Relaxed surfaces of Ti2NiPd5 (Cmcm)

Miller indices refer to the conventional cell with roughly a = 5.4 Å, b = 9.4 Å, c = 8.9 Å. A slab's termination, or an adsorbate's site, needn't be the most stable one. Unless it was free, the lattice is the bulk crystal's, which may come from another functional.

A (001) slab (4 Ni, 20 Pd and 8 Ti atoms), relaxed in r2SCAN with the first 16 atoms held:
32
Lattice="5.4364 0 0 -2.6988 4.7192 0 0 0 30.2545" pbc="T T F"
Pd 0.022 1.56 11.794
Ti 2.732 1.569 11.794
Ni -1.322 3.92 11.794
Pd 1.394 3.926 11.794
Ti 0 0 14.016
Pd 2.718 0 14.016
Pd -1.349 2.36 14.016
Pd 1.369 2.36 14.016
Pd 1.344 0.793 16.238
Ni 4.059 0.799 16.238
Ti 0.006 3.15 16.238
Pd 2.716 3.159 16.238
Ti 0 0 18.46
Pd 2.718 0 18.46
Pd -1.349 2.36 18.46
Pd 1.369 2.36 18.46
Pd 1.324 0.784 7.313
Pd 2.714 3.181 7.313
Ni 4.118 0.765 7.508
Ti -0.006 3.157 7.479
Ti 5.402 0.02 9.448
Pd 2.678 0.022 9.603
Pd 1.344 2.374 9.551
Pd 4.048 2.384 9.603
Pd 0.034 1.56 20.665
Ni -1.318 3.918 20.661
Pd 1.4 3.915 20.665
Ti 2.733 1.568 20.857
Ti -2.595 4.659 22.641
Pd 2.724 0.004 22.907
Pd 4.087 2.352 22.907
Pd 1.407 2.337 22.97

A (110) slab (6 Ni, 30 Pd and 12 Ti atoms), relaxed in r2SCAN with the first 16 atoms held:
48
Lattice="5.4364 0 0 0 8.8883 0 0 0 28.0964" pbc="T T F"
Pd 2.721 2.222 12.069
Ti 5.431 2.222 12.078
Pd 1.349 0 12.869
Pd 4.068 0 12.869
Pd 1.349 4.444 12.869
Pd 4.068 4.444 12.869
Ti 2.704 6.666 13.66
Pd 5.415 6.666 13.668
Ni 1.377 2.222 14.429
Pd 4.093 2.222 14.435
Ti 0 0 15.228
Pd 2.718 0 15.228
Ti 0 4.444 15.228
Pd 2.718 4.444 15.228
Pd 1.344 6.666 16.022
Ni 4.059 6.666 16.027
Pd 5.32 2.222 7.463
Ti 2.802 2.222 7.684
Pd 1.346 4.463 8.094
Pd 1.346 8.869 8.094
Pd 4.037 4.495 8.163
Pd 4.037 8.837 8.163
Pd 2.648 6.666 8.891
Ti 0.045 6.666 9.068
Pd 1.351 2.222 9.734
Ni 4.039 2.222 9.739
Ti 2.683 4.461 10.406
Ti 2.683 8.871 10.406
Pd 5.418 4.448 10.511
Pd 5.418 8.885 10.511
Ni 1.301 6.666 11.293
Pd 4.027 6.666 11.292
Pd 0.063 2.222 16.781
Ti 2.779 2.222 16.997
Pd 1.387 0.009 17.604
Pd 1.387 4.435 17.604
Pd 4.127 4.45 17.566
Pd 4.127 8.882 17.566
Pd 2.764 6.666 18.333
Ti 0.037 6.666 18.582
Ni 4.117 2.222 19.093
Pd 1.446 2.222 19.273
Ti 2.753 4.501 19.802
Ti 2.753 8.832 19.802
Pd 0.002 4.451 20.017
Pd 0.002 8.882 20.017
Ni 1.326 6.666 20.549
Pd 4.045 6.666 20.772

A (010) slab (6 Ni, 30 Pd and 12 Ti atoms), relaxed in r2SCAN with the first 16 atoms held:
48
Lattice="5.4558 0 0 0 8.8883 0 0 0 27.9954" pbc="T T F"
Pd 1.367 6.666 12.052
Pd 4.088 6.666 12.052
Pd 0 0 12.817
Ti 2.728 0 12.817
Pd 0 4.444 12.817
Ti 2.728 4.444 12.817
Pd 1.367 2.222 13.581
Pd 4.088 2.222 13.581
Ti 0 6.666 14.393
Ni 2.728 6.666 14.409
Pd 1.364 0 15.168
Pd 4.092 0 15.168
Pd 1.364 4.444 15.168
Pd 4.092 4.444 15.168
Ni 0 2.222 15.927
Ti 2.728 2.222 15.943
Pd 1.343 6.666 7.342
Pd 4.113 6.666 7.342
Pd 2.728 4.464 8.042
Pd 2.728 8.869 8.042
Ti 0 4.568 8.311
Ti 0 8.765 8.311
Pd 1.362 2.222 8.854
Pd 4.093 2.222 8.854
Ti 2.728 6.666 9.523
Ni 0 6.666 9.737
Pd 1.377 0.001 10.473
Pd 4.079 0.001 10.473
Pd 1.377 4.443 10.473
Pd 4.079 4.443 10.473
Ti 0 2.222 11.104
Ni 2.728 2.222 11.237
Pd 1.365 6.666 16.753
Pd 4.091 6.666 16.753
Pd 2.728 4.454 17.533
Pd 2.728 8.879 17.533
Ti 0 4.502 17.642
Ti 0 8.83 17.642
Pd 1.339 2.222 18.234
Pd 4.116 2.222 18.234
Ni 0 6.666 19.123
Ti 2.728 6.666 19.072
Pd 1.347 4.505 19.906
Pd 4.109 4.505 19.906
Pd 1.347 8.828 19.906
Pd 4.109 8.828 19.906
Ti 0 2.222 20.401
Ni 2.728 2.222 20.356

A (111) slab (6 Ni, 30 Pd and 12 Ti atoms), relaxed in r2SCAN with the first 16 atoms held:
48
Lattice="5.4364 0 0 2.6988 10.0635 0 0 0 25.8052" pbc="T T F"
Pd 4.042 7.729 11.518
Ni 6.758 7.726 11.523
Ti 0 0 11.859
Pd 2.718 0 11.859
Pd 1.349 5.032 11.859
Pd 4.068 5.032 11.859
Ni 1.377 2.337 12.196
Pd 4.093 2.335 12.201
Ti 2.704 6.623 13.6
Pd 5.415 6.619 13.608
Pd 2.718 3.925 13.944
Ti 5.436 3.925 13.944
Pd 4.068 8.957 13.944
Pd 6.786 8.957 13.944
Ti 2.732 1.227 14.287
Pd 5.458 1.231 14.279
Pd 6.685 10.006 7.332
Ni 4.041 9.994 7.583
Pd 5.417 2.251 7.656
Pd 4.028 7.211 7.707
Pd 6.745 7.252 7.665
Ti 2.7 2.231 7.872
Pd 1.366 4.535 7.974
Ni 4.123 4.506 8.175
Ti 5.367 8.816 9.222
Pd 2.64 8.838 9.445
Ti 2.688 6.187 9.704
Pd 1.304 1.133 9.841
Pd 4.045 1.108 9.769
Pd 5.442 6.144 9.767
Ti 5.401 3.482 9.949
Pd 2.692 3.448 10.138
Ni 4.08 5.502 15.706
Pd 6.786 5.508 15.708
Pd 4.094 2.819 16.039
Pd 2.715 7.836 16.032
Pd 1.365 2.821 16.09
Ti 5.434 7.774 16.143
Pd 1.387 0.118 16.376
Ni 4.11 0.129 16.371
Ti 5.37 4.528 17.627
Pd 2.767 4.385 17.794
Ti 2.808 1.648 17.931
Pd 5.398 1.638 18.142
Pd 4.098 6.78 18.158
Pd 6.79 6.758 18.21
Ti 2.64 9.099 18.256
Pd 5.482 9.135 18.454
